Relaxed surfaces of SrMg16Al12 (I-43m)

Miller indices refer to the conventional cell with roughly a = 10.6 Å. A slab's termination, or an adsorbate's site, needn't be the most stable one. Unless it was free, the lattice is the bulk crystal's, which may come from another functional.

A (110) slab (24 Al, 32 Mg and 2 Sr atoms), relaxed in r2SCAN:
58
Lattice="9.1325 0 0 -3.0442 8.6102 0 0 0 28.7876" pbc="T T F"
Mg 6.326 0.017 7.724
Mg -2.092 5.97 7.724
Al 4.753 4.326 7.911
Al 2.494 5.924 7.911
Mg 2.021 2.858 7.985
Mg 7.566 2.882 8.067
Mg 0.195 8.094 8.067
Mg 0.269 0.38 8.385
Al 4.751 1.909 9.201
Al 0.216 5.115 9.201
Al 4.752 6.72 9.392
Mg 7.192 0.885 10.609
Al 2.471 1.107 10.605
Al 0.22 2.699 10.605
Mg 6.404 4.266 10.584
Mg -1.563 7.075 10.609
Mg 1.888 7.46 10.584
Sr 3.036 4.294 10.725
Al 4.763 1.9 12.034
Al 0.204 5.124 12.034
Al 4.748 6.715 12.098
Mg 0.243 0.344 12.763
Mg 7.575 2.934 13.028
Mg 0.241 8.12 13.028
Mg 1.922 2.718 13.406
Al 4.762 4.288 13.454
Al 2.455 5.918 13.454
Mg 6.327 0.172 13.622
Mg -1.947 6.023 13.622
Mg 4.141 1.718 15.166
Mg 0.239 4.477 15.166
Al 8.544 1.613 15.334
Al -1.327 8.593 15.334
Mg 4.966 7.023 15.382
Mg 6.33 3.815 15.759
Mg 1.487 7.239 15.759
Mg 3.287 4.649 16.025
Al 1.704 2.41 16.69
Al 6.293 0.819 16.754
Al -1.326 6.206 16.754
Sr 6.08 8.599 18.063
Mg 4.525 2.77 18.178
Mg 7.976 3.155 18.204
Mg 1.104 5.19 18.178
Al 5.515 5.412 18.183
Al 3.264 7.004 18.183
Mg 0.316 8.572 18.204
Al 1.708 2.415 19.396
Al 6.304 0.81 19.587
Al -1.338 6.214 19.587
Mg 3.313 4.685 20.403
Mg 6.284 3.789 20.72
Mg 1.477 7.187 20.72
Mg 5.065 7.164 20.802
Al 1.709 0.021 20.876
Al -0.55 1.619 20.876
Mg 3.996 1.664 21.064
Mg 0.237 4.322 21.064

A (100) slab (24 Al, 32 Mg and 2 Sr atoms), relaxed in r2SCAN with the first 23 atoms held:
58
Lattice="10.5453 0 0 0 10.5453 0 0 0 25.5305" pbc="T T F"
Mg 7.188 3.357 11.057
Mg 3.357 7.188 11.057
Mg 6.766 0.415 11.479
Mg 10.13 3.779 11.479
Mg 0.415 6.766 11.479
Mg 3.779 10.13 11.479
Al 4.302 2.318 12.002
Al 2.318 4.302 12.002
Al 8.227 6.243 12.002
Al 6.243 8.227 12.002
Mg 1.494 1.494 12.558
Mg 9.052 9.052 12.558
Sr 5.273 5.273 12.973
Mg 9.052 1.494 13.388
Mg 1.494 9.052 13.388
Al 6.243 2.318 13.943
Al 8.227 4.302 13.943
Al 2.318 6.243 13.943
Al 4.302 8.227 13.943
Mg 3.779 0.415 14.466
Mg 0.415 3.779 14.466
Mg 10.13 6.766 14.466
Mg 6.766 10.13 14.466
Sr 0 0 7.447
Mg 6.744 3.801 8.177
Mg 3.801 6.744 8.177
Al 7.623 0.946 8.736
Al 9.599 2.922 8.736
Al 0.946 7.623 8.736
Al 2.922 9.599 8.736
Mg 4.865 1.495 9.172
Mg 1.495 4.865 9.172
Mg 9.05 5.68 9.172
Mg 5.68 9.05 9.172
Mg 1.871 1.871 9.667
Mg 8.674 8.674 9.667
Al 4.272 4.272 9.878
Al 6.274 6.274 9.878
Al 9.586 0.959 10.655
Al 0.959 9.586 10.655
Mg 3.338 3.338 14.883
Mg 7.207 7.207 14.883
Al 0.962 0.962 15.272
Al 9.583 9.583 15.272
Al 6.268 4.277 16.051
Al 4.277 6.268 16.051
Mg 8.84 1.706 16.45
Mg 1.706 8.84 16.45
Mg 5.752 1.489 16.773
Mg 9.057 4.793 16.773
Mg 1.489 5.752 16.773
Mg 4.793 9.057 16.773
Al 2.946 1.021 17.16
Al 1.021 2.946 17.16
Al 9.524 7.6 17.16
Al 7.6 9.524 17.16
Mg 3.821 3.821 17.73
Mg 6.724 6.724 17.73

A (211) slab (36 Al, 48 Mg and 3 Sr atoms), relaxed in r2SCAN with the first 32 atoms held:
87
Lattice="9.1325 0 0 0 14.9134 0 0 0 28.1186" pbc="T T F"
Mg 1.485 2.379 11.808
Mg 1.485 12.535 11.808
Mg 1.938 7.457 12.005
Mg 0.24 5.078 12.689
Mg 0.24 9.835 12.689
Mg 0.274 0 13.182
Sr 6.088 0 13.182
Al 7.794 2.775 13.164
Al 7.794 12.138 13.164
Mg 3.284 4.491 13.336
Mg 3.284 10.422 13.336
Mg 6.328 5.344 13.521
Mg 6.328 9.569 13.521
Al 3.262 1.403 13.992
Al 3.262 13.511 13.992
Mg 4.124 7.457 14.063
Al 8.548 7.457 14.282
Al 5.503 2.775 14.784
Al 5.503 12.138 14.784
Mg 1.08 2.965 14.894
Mg 1.08 11.948 14.894
Al 1.706 6.054 15.092
Al 1.706 8.859 15.092
Al 7.794 1.373 15.594
Al 7.794 13.541 15.594
Mg 1.485 0 15.929
Mg 8.026 4.747 15.923
Al 6.306 7.457 15.867
Mg 8.026 10.166 15.923
Mg 4.529 5.078 16.114
Mg 4.529 9.835 16.114
Mg 4.982 0 16.31
Mg 7.954 0 8.035
Mg 6.317 2.445 8.507
Sr 2.993 7.457 8.52
Mg 6.317 12.468 8.507
Mg 0.311 3.034 8.959
Al 4.792 4.716 8.982
Mg 6.403 7.457 9.012
Al 4.792 10.198 8.982
Mg 0.311 11.879 8.959
Mg 3.275 2.06 9.086
Mg 3.275 12.853 9.086
Mg 1.118 0 9.815
Al 0.262 6.097 9.81
Al 0.262 8.817 9.81
Al 5.461 0 9.868
Al 2.505 4.695 10.454
Al 2.505 10.219 10.454
Mg 7.218 4.522 10.578
Mg 7.218 10.392 10.578
Al 7.848 1.408 10.817
Al 7.848 13.505 10.817
Al 4.736 6.113 11.316
Al 4.736 8.8 11.316
Mg 4.964 2.732 11.527
Mg 4.964 12.181 11.527
Al 3.283 0 11.577
Mg 7.6 7.457 11.682
Mg 3.294 2.372 16.991
Mg 3.294 12.541 16.991
Al 1.703 4.663 17.439
Mg 3.247 7.457 17.382
Al 1.703 10.251 17.439
Mg 6.318 2.965 17.646
Sr 9.098 7.457 17.635
Mg 6.318 11.948 17.646
Mg 0.218 2.088 17.786
Mg 0.218 12.825 17.786
Mg 7.144 0 18.327
Al 6.311 6.021 18.296
Al 6.311 8.892 18.296
Al 2.509 0 18.623
Al 8.608 4.622 19.12
Al 8.608 10.292 19.12
Mg 4.132 4.441 19.269
Mg 4.132 10.472 19.269
Al 4.722 1.403 19.401
Al 4.722 13.51 19.401
Al 1.809 6.012 19.858
Al 1.809 8.902 19.858
Al 0.294 0 20.091
Mg 1.815 2.687 20.125
Mg 4.376 7.457 20.1
Mg 1.815 12.227 20.125
Mg 7.592 2.209 20.356
Mg 7.592 12.704 20.356

A (310) slab (48 Al, 64 Mg and 4 Sr atoms), relaxed in r2SCAN:
116
Lattice="10.5453 0 0 -5.2727 16.6736 0 0 0 29.6183" pbc="T T F"
Al 2.875 0.91 8.044
Mg 3.775 3.611 8.214
Mg 5.596 1.06 8.414
Al 0.83 2.465 8.49
Mg 8.697 0.997 8.865
Mg 4.952 11.832 8.881
Mg 2.093 12.551 8.896
Mg 6.7 6.155 9.023
Al 4.23 14.737 9.049
Mg 9.025 4.003 9.396
Sr 0.101 9.775 9.352
Al -2.908 11.157 9.396
Al -4.388 16.577 9.536
Mg 1.401 4.957 9.7
Al -0.845 12.971 9.834
Mg 1.494 15.192 9.845
Al 6.235 3.398 9.923
Al -1.011 6.727 9.948
Mg -1.493 15.791 10.094
Al 7.676 8.676 10.402
Al 4.217 5.316 10.531
Mg -3.779 13.716 10.46
Mg 4.9 8.145 10.674
Mg 3.328 2.084 10.75
Al 3.003 10.518 10.928
Mg 1.961 7.505 11.178
Al 6.207 0.834 11.313
Mg 0.38 2.322 11.319
Mg 3.808 13.429 11.484
Mg 3.748 16.506 11.598
Mg 5.752 10.968 11.737
Al 1.034 12.375 11.688
Al 8.184 2.677 11.917
Mg 7.234 5.759 11.908
Mg -1.754 11.09 12.102
Mg -0.434 5.131 12.277
Al -0.933 8.099 12.306
Mg -3.798 16.217 12.325
Al 2.318 4.585 12.546
Mg -1.514 14.077 12.689
Al 1.001 9.922 12.828
Mg 1.47 14.891 13.007
Al 4.274 0.204 13.104
Sr 5.251 3.373 13.068
Al 4.294 6.456 13.127
Mg 6.787 8.412 13.252
Al 6.235 13.375 13.39
Mg 3.81 9.202 13.507
Al 2.292 2.088 13.722
Mg 1.482 7.035 14.016
Mg -0.445 1.445 14.119
Mg 3.351 12.108 14.093
Al 4.274 15.179 14.051
Mg 7.134 0.906 14.334
Al 8.21 3.942 14.373
Mg 0.4 12.377 14.543
Al 6.241 10.832 14.649
Mg -1.496 6.792 14.775
Mg -1.496 9.882 14.843
Al 6.241 5.841 14.97
Mg 0.4 4.296 15.075
Al -2.335 12.731 15.245
Mg -3.412 15.767 15.284
Mg 3.351 4.566 15.525
Mg -0.445 15.228 15.499
Al 4.274 1.495 15.567
Mg 1.482 9.639 15.602
Al 2.292 14.585 15.897
Mg 3.81 7.472 16.111
Al 6.235 3.298 16.228
Mg 6.787 8.262 16.367
Al 4.294 10.218 16.491
Al 4.274 16.469 16.514
Mg 1.47 1.783 16.611
Sr 5.251 13.3 16.551
Al 1.001 6.752 16.791
Mg 9.031 2.597 16.929
Al 2.318 12.089 17.072
Mg 6.747 0.457 17.293
Al -0.933 8.574 17.312
Mg -0.434 11.542 17.341
Mg -1.754 5.583 17.516
Mg -3.312 10.914 17.71
Al -2.361 13.996 17.701
Al 1.034 4.298 17.93
Mg 5.752 5.706 17.881
Mg 3.748 0.168 18.02
Mg 3.808 3.244 18.134
Mg 0.38 14.352 18.299
Al -4.338 15.839 18.306
Mg 1.961 9.169 18.441
Al 3.003 6.156 18.691
Mg 4.9 8.528 18.944
Mg 3.328 14.59 18.868
Al 4.217 11.358 19.087
Mg 6.766 2.957 19.159
Al 7.676 7.998 19.217
Mg 9.052 0.883 19.525
Al -1.011 9.946 19.67
Al 6.235 13.276 19.696
Mg 1.494 1.481 19.773
Al -0.845 3.702 19.784
Mg 1.401 11.717 19.918
Al 6.157 0.097 20.082
Al 7.638 5.516 20.222
Mg -1.52 12.67 20.222
Sr 0.101 6.899 20.266
Al 4.23 1.936 20.569
Mg 6.7 10.518 20.595
Mg 2.093 4.122 20.723
Mg 4.952 4.842 20.738
Mg -1.848 15.677 20.753
Al 0.83 14.209 21.128
Mg 5.596 15.614 21.205
Mg 3.775 13.063 21.404
Al 2.875 15.764 21.574

A (411) slab (60 Al, 80 Mg and 5 Sr atoms), relaxed in r2SCAN with the first 48 atoms held:
145
Lattice="14.9134 0 0 -7.4567 15.818 0 0 0 27.6859" pbc="T T F"
Mg 0 7.352 11.704
Al -2.775 11.544 12.184
Al 2.775 11.544 12.184
Mg 0 15.722 12.191
Al 7.457 8.478 12.529
Mg 4.491 4.498 12.671
Mg 10.422 4.498 12.671
Mg -5.078 12.843 13.198
Mg 5.078 12.843 13.198
Sr 0 1.758 13.286
Al -1.403 4.698 13.297
Al 1.403 4.698 13.297
Al 7.457 11.067 13.444
Mg 0 12.461 13.51
Mg 7.457 3.887 13.599
Mg -2.965 7.043 13.571
Mg 2.965 7.043 13.571
Al -1.373 9.561 13.586
Al 1.373 9.561 13.586
Al 2.775 0.112 13.734
Al 12.138 0.112 13.734
Mg 5.344 1.619 13.678
Mg 9.569 1.619 13.678
Mg -2.379 14.282 13.706
Mg 2.379 14.282 13.706
Al 6.054 6.495 13.932
Al 8.859 6.495 13.932
Mg 4.747 9.426 13.966
Mg 10.166 9.426 13.966
Mg 7.457 14.383 14.19
Al 2.775 2.757 14.669
Al 12.138 2.757 14.669
Mg 0 6.934 14.677
Al 0 15.509 15.015
Mg -2.965 11.528 15.157
Mg 2.965 11.528 15.157
Mg 5.078 4.056 15.683
Mg 9.835 4.056 15.683
Sr 7.457 8.788 15.772
Al 6.054 11.728 15.782
Al 8.859 11.728 15.782
Al 7.457 2.279 15.93
Mg 0 3.673 15.996
Al 1.373 0.773 16.072
Al 13.541 0.773 16.072
Mg 0 10.918 16.085
Mg -4.491 14.073 16.056
Mg 4.491 14.073 16.056
Mg 3.194 6.117 7.82
Mg 11.72 6.117 7.82
Sr 7.457 3.383 7.909
Mg -2.471 14.545 8.28
Mg 2.471 14.545 8.28
Mg 2.004 3.334 8.518
Mg 12.909 3.334 8.518
Mg 0 5.711 8.498
Al 6.077 6.371 8.474
Al 8.836 6.371 8.474
Al 0 13.034 8.535
Mg 7.457 13.936 8.519
Mg 4.457 8.792 8.559
Mg 10.456 8.792 8.559
Al 6.1 11.248 8.596
Al 8.813 11.248 8.596
Mg 2.301 0.22 8.782
Mg 12.613 0.22 8.782
Al 4.678 1.738 8.868
Al 10.235 1.738 8.868
Mg -2.66 11.266 8.922
Mg 2.66 11.266 8.922
Al -1.472 8.223 8.998
Al 1.472 8.223 8.998
Mg 7.457 0.179 9.278
Mg 7.457 8.726 9.57
Al 4.695 4.359 9.683
Al 10.218 4.359 9.683
Al 0 1.465 9.943
Mg -4.618 13.257 10.045
Mg 4.618 13.257 10.045
Mg -2.374 5.757 10.689
Mg 2.374 5.757 10.689
Sr 0 10.554 10.741
Al 0 4.028 10.917
Mg 7.457 5.281 10.931
Al -1.388 13.488 10.891
Al 1.388 13.488 10.891
Al 6.111 2.478 11.093
Al 8.802 2.478 11.093
Mg 7.457 12.579 11.093
Mg -3.041 15.759 11.139
Mg 3.041 15.759 11.139
Mg 5.112 7.236 11.189
Mg 9.801 7.236 11.189
Mg 5.35 10.38 11.188
Mg 9.563 10.38 11.188
Mg 2.71 2.404 11.339
Mg 12.203 2.404 11.339
Al -2.782 8.898 11.276
Al 2.782 8.898 11.276
Al -6.086 15.247 11.474
Al 6.086 15.247 11.474
Mg -2.37 5.529 16.138
Mg 2.37 5.529 16.138
Al 4.676 7.174 16.205
Al 10.237 7.174 16.205
Mg -2.096 8.7 16.158
Mg 2.096 8.7 16.158
Al -1.367 13.546 16.337
Al 1.367 13.546 16.337
Mg 4.763 0.659 16.399
Mg 10.151 0.659 16.399
Mg 7.457 5.625 16.563
Mg 7.457 13.954 17.128
Al 4.727 9.771 17.278
Al 10.186 9.771 17.278
Al 0 6.91 17.481
Mg 2.854 2.734 17.714
Mg 12.059 2.734 17.714
Mg -2.428 11.07 18.242
Mg 2.428 11.07 18.242
Al 5.995 2.923 18.277
Al 8.919 2.923 18.277
Sr 7.457 0.046 18.535
Al 0 9.433 18.522
Mg 7.457 10.655 18.525
Mg 4.422 5.312 18.59
Mg 10.491 5.312 18.59
Al 6.063 7.696 18.568
Al 8.85 7.696 18.568
Al -2.75 14.121 18.593
Al 2.75 14.121 18.593
Mg -5.09 12.497 18.685
Mg 5.09 12.497 18.685
Mg 0 2.306 18.764
Al -1.359 4.959 18.767
Al 1.359 4.959 18.767
Mg -2.65 7.761 18.867
Mg 2.65 7.761 18.867
Mg 0 12.569 18.868
Mg -5.577 15.582 18.887
Mg 5.577 15.582 18.887
Al 4.455 0.928 19.264
Al 10.459 0.928 19.264
Mg 7.457 5.253 19.483
Al 7.457 13.458 19.916

A (321) slab (48 Al, 64 Mg and 4 Sr atoms), relaxed in r2SCAN with the first 48 atoms held:
116
Lattice="9.1325 0 0 -3.0442 22.7805 0 0 0 27.4437" pbc="T T F"
Mg 7.574 4.432 11.539
Mg 6.328 19.026 11.518
Mg 4.124 11.409 11.639
Al -0.585 11.617 11.567
Al 6.306 15.869 11.579
Al 0.218 6.815 11.746
Mg 6.328 1.615 11.893
Mg 0.24 19.829 11.861
Mg 1.938 9.465 12.313
Mg 7.574 9.104 12.438
Mg 0.24 2.069 12.639
Al 1.706 12.841 12.628
Al -0.585 17.067 12.616
Mg 3.284 1.197 12.659
Al 4.75 3.787 12.795
Mg 4.124 17.233 12.76
Mg -1.964 21.8 12.793
Al 2.459 21.759 13.008
Al 1.706 15.537 13.146
Mg 4.529 14.126 13.216
Sr 3.044 6.509 13.337
Mg 6.362 6.509 13.337
Al 4.75 20.228 13.538
Mg -1.106 14.053 13.59
Al 4.75 9.237 13.844
Mg 6.328 11.588 13.813
Al 0.218 4.978 13.867
Al 7.794 0.203 14.069
Mg 1.938 18.788 14.107
Mg 0.24 10.89 14.336
Al 2.459 3.481 14.386
Al 0.218 7.733 14.397
Mg -1.559 19.077 14.357
Mg 7.168 3.273 14.458
Al 0.218 21.459 14.565
Mg 3.284 11.693 14.679
Mg 6.328 16.26 14.712
Mg 4.982 1.329 15.131
Mg 1.485 0.968 15.256
Al 4.75 4.705 15.446
Al 2.459 8.931 15.435
Mg 3.284 15.841 15.478
Mg 0.24 16.714 15.457
Mg 7.168 9.097 15.578
Mg 1.08 13.665 15.611
Al 4.75 18.431 15.614
Al 5.503 13.623 15.827
Al 4.75 7.401 15.965
Sr 0.111 0.063 7.499
Mg 4.951 7.395 8.231
Mg 3.282 4.992 8.256
Al 3.314 21.242 8.414
Al 1.665 2.805 8.469
Mg 6.389 4.309 8.616
Mg 4.502 12.513 8.756
Al 6.419 1.138 8.91
Mg 1.057 19.419 8.889
Al 5.483 19.849 8.855
Mg 0.223 5.307 8.969
Al 5.935 14.985 9.039
Mg 3.315 9.743 9.147
Mg -1.66 17.683 9.085
Mg 4.373 17.324 9.57
Mg 0.265 9.275 9.734
Mg 6.382 10.214 9.701
Al 8.564 2.421 9.826
Al -1.379 20.916 9.781
Mg 4.175 2.564 9.896
Mg 7.179 7.136 10.039
Al 2.447 7.131 10.092
Al 1.772 11.894 10.067
Sr -0.043 14.656 10.073
Mg 1.365 22.258 10.289
Al 1.707 0.843 10.357
Mg 3.363 14.644 10.58
Mg 5.046 22.196 10.746
Al 4.788 5.553 10.761
Al 1.72 17.362 11.046
Mg 3.269 19.766 11.031
Al 6.33 13.124 11.07
Mg 1.938 4.146 11.205
Al 4.784 8.324 11.281
Mg 7.505 6.034 16.04
Mg 6.29 21.159 16.045
Al -1.422 12.21 16.246
Sr 3.011 21.097 16.289
Mg 1.973 5.895 16.382
Mg 0.214 3.464 16.537
Al 7.818 1.078 16.577
Al 0.224 19.59 16.684
Al -1.414 14.906 16.935
Mg 5.046 10.887 17.214
Al 0.26 22.41 17.226
Mg 3.324 2.752 17.272
Mg 1.615 10.935 17.293
Mg -1.96 17.879 17.316
Al 2.519 18.084 17.273
Mg 6.317 3.511 17.428
Al 3.282 13.349 17.401
Mg 0.237 8.142 17.549
Mg 4.882 15.984 17.902
Mg 1.514 15.545 18.067
Al 5.634 0.845 18.243
Al -1.278 10.446 18.229
Al 4.855 19.273 18.241
Mg 3.262 8.421 18.299
Mg 1.128 0.933 18.408
Mg 4.279 5.535 18.439
Mg 6.396 7.913 18.384
Al 8.315 5.367 18.647
Mg -0.072 13.027 18.691
Mg -1.688 20.646 18.722
Al 4.857 22.103 18.736
Al 1.391 3.761 19.163
Al 1.629 6.326 19.255
Mg 7.919 2.279 19.486

A (111) slab (48 Al, 64 Mg and 4 Sr atoms), relaxed in r2SCAN with the first 45 atoms held:
116
Lattice="14.9134 0 0 7.4567 12.9153 0 0 0 26.7709" pbc="T T F"
Mg 5.078 2.932 11.15
Mg 9.835 2.932 11.15
Mg 7.457 7.052 11.15
Al 13.511 6.215 11.37
Al 16.316 6.215 11.37
Al 12.138 8.593 11.37
Al 17.689 8.593 11.37
Al 13.541 11.022 11.37
Al 16.286 11.022 11.37
Mg 14.913 3.128 11.602
Mg 10.166 11.351 11.602
Mg 19.661 11.351 11.602
Al 2.775 1.602 12.124
Al 12.138 1.602 12.124
Al 7.457 9.711 12.124
Sr 0 0 12.708
Mg 5.344 0.339 12.948
Mg 9.569 0.339 12.948
Al 7.457 2.685 12.926
Mg 2.965 4.459 12.948
Mg 11.948 4.459 12.948
Al 6.054 5.115 12.926
Al 8.859 5.115 12.926
Mg 5.078 8.118 12.948
Mg 9.835 8.118 12.948
Mg 14.913 8.61 12.983
Mg 14.913 5.186 13.788
Mg 11.948 10.322 13.788
Mg 17.879 10.322 13.788
Mg 12.535 7.237 14.194
Mg 17.292 7.237 14.194
Mg 14.913 11.357 14.194
Al 13.541 2.412 14.414
Al 16.286 2.412 14.414
Al 8.859 10.521 14.414
Al 20.967 10.521 14.414
Al 10.232 12.898 14.414
Al 19.595 12.898 14.414
Mg 4.747 2.741 14.647
Mg 10.166 2.741 14.647
Mg 7.457 7.434 14.647
Al 7.457 1.1 15.168
Al 4.681 5.907 15.168
Al 10.232 5.907 15.168
Sr 7.457 4.305 15.753
Mg 3.272 1.889 7.783
Mg 11.642 1.889 7.783
Mg 7.457 9.137 7.783
Mg 14.913 2.719 8.219
Mg 9.812 11.556 8.219
Mg 20.015 11.556 8.219
Al 6.137 1.954 8.363
Al 8.777 1.954 8.363
Al 4.76 4.338 8.363
Al 10.153 4.338 8.363
Al 6.08 6.624 8.363
Al 8.833 6.624 8.363
Mg 12.022 6.941 8.568
Mg 17.805 6.941 8.568
Mg 14.913 11.949 8.568
Al 14.913 5.426 9.088
Al 12.156 10.202 9.088
Al 17.671 10.202 9.088
Sr 14.913 8.61 9.426
Mg 7.457 4.305 9.692
Mg 4.548 0.128 9.853
Mg 10.366 0.128 9.853
Al 1.469 0.848 9.861
Al 13.445 0.848 9.861
Mg 2.384 3.875 9.853
Mg 12.529 3.875 9.853
Mg 5.293 8.913 9.853
Mg 9.62 8.913 9.853
Al 7.457 11.22 9.861
Mg 7.457 0.929 10.796
Mg 4.533 5.993 10.796
Mg 10.381 5.993 10.796
Mg 12.826 4.683 16.019
Mg 17.001 4.683 16.019
Al 14.913 7.019 16.016
Mg 10.468 8.766 16.019
Mg 19.358 8.766 16.019
Al 13.535 9.406 16.016
Al 16.292 9.406 16.016
Mg 12.556 12.382 16.019
Mg 17.271 12.382 16.019
Mg 0 0 16.103
Mg 2.973 1.716 16.811
Mg 11.941 1.716 16.811
Mg 7.457 9.483 16.811
Mg 14.913 2.761 17.194
Mg 9.848 11.535 17.194
Mg 19.979 11.535 17.194
Al 6.046 1.877 17.496
Al 8.867 1.877 17.496
Al 4.649 4.298 17.496
Al 10.264 4.298 17.496
Al 6.059 6.74 17.496
Al 8.854 6.74 17.496
Mg 11.988 6.922 17.923
Mg 17.838 6.922 17.923
Mg 14.913 11.988 17.923
Al 14.913 5.458 18.236
Al 12.183 10.186 18.236
Al 17.643 10.186 18.236
Mg 7.457 4.305 18.811
Mg 4.35 0.066 19.035
Mg 10.563 0.066 19.035
Al 1.379 0.796 18.95
Al 13.534 0.796 18.95
Mg 2.233 3.734 19.035
Mg 12.681 3.734 19.035
Mg 5.339 9.115 19.035
Mg 9.574 9.115 19.035
Al 7.457 11.323 18.95
Sr 14.913 8.61 19.147
